Crystal record: ScTa2Ru3 (P4/mmm)

This crystal was derived from LaTa2Ru3 (P4/mmm; itself a constructed crystal) by replacing La by Sc.

How was it computed?
Structure relaxed by r2SCAN in our DFT code. Relaxed separately: the hybrid HSE06 (our DFT code).

Computing times, on virtual CPUs of a shared AMD EPYC server
Method | k-points | One run
r2SCAN (our DFT code) | 12×12×4 | 51 s on 1 CPU
LAK (VASP) | 12×12×4 | not given
OFR2 (VASP) | 12×12×4 | not given
HSE06 (our DFT code) | 10×10×3 | 40 s on 4 CPUs
HISS (our DFT code) | 10×10×3 | 42 s on 4 CPUs
One run is the wall time to compute the 6-atom cell from scratch, at fixed geometry with those k-points, plus any analysis of its bands, orbitals and charges, which differs between methods.

The plasma energy is the unscreened one, from the bands' slopes on the Fermi surface, which was sampled on a fine grid of its own, and not on the k-mesh. It is not the plasmon's energy, which is shifted by transitions between bands. Among metals that have been measured, Drude fits to optical data mostly come within 10% of such values for simple and noble metals. They are up to about 40% lower for transition metals and their compounds, and lower still for strongly correlated ones. The mean over directions is a root mean square, and can be far from the value in any one direction: here the values in the basal plane and along c differ by a factor of up to 1.9. Spin-orbit coupling can matter with Ta: in tests on metals with 5d elements, it lowered the plasma energy by 5% typically and 17% at most. The resistivity is only the part that phonons cause in a perfect, ordered crystal, by the Boltzmann equation with harmonic phonons and no thermal expansion. In tests, half of 74 compounds measured 1.1 to 2 times r2SCAN's value, or 1.2 to 2.1 times PBEsol's, in part from their defects. A quarter measured more, carbides often several times as much, and a few about a third less than was computed. Spin-orbit coupling is left out, and can matter with Ta: in tests with Ta, W, Re, Ir and Pt, leaving it out put the resistivity 4 to 36% low. The mean over directions is the inverse of the mean conductivity, and is near a polycrystal's value. HSE06 tends to make a metal's bands too wide and its moments too large, so a GGA is often nearer to measurement.

What does the calculation predict?
Method | Formation energy (eV/atom) | Volume per atom (Å³) | Resistivity from phonons at 300 K (mean over directions), in μΩ cm | Drude plasma energy (mean over directions), in eV
r2SCAN | −0.575 | 15.89 | 57.6 | 3.89
HSE06 | −0.721 | 15.79 | n/a | n/a

It has no band gap in r2SCAN, and the states at the Fermi level are mainly Ru d and Ta d. It has none in HSE06 or HISS either.

What is known of its stability?
At 0 K, r2SCAN finds no imaginary vibration in a supercell of 192 atoms.

Where are the atoms?
{"space_group": "P4/mmm (No. 123)", "abc_angstrom": [3.161, 3.161, 9.541], "angles": [90, 90, 90], "sites": [["Ru", "1d", 0.5, 0.5, 0.5], ["Ru", "2h", 0.5, 0.5, 0.1761], ["Sc", "1a", 0, 0, 0], ["Ta", "2g", 0, 0, 0.3333]]}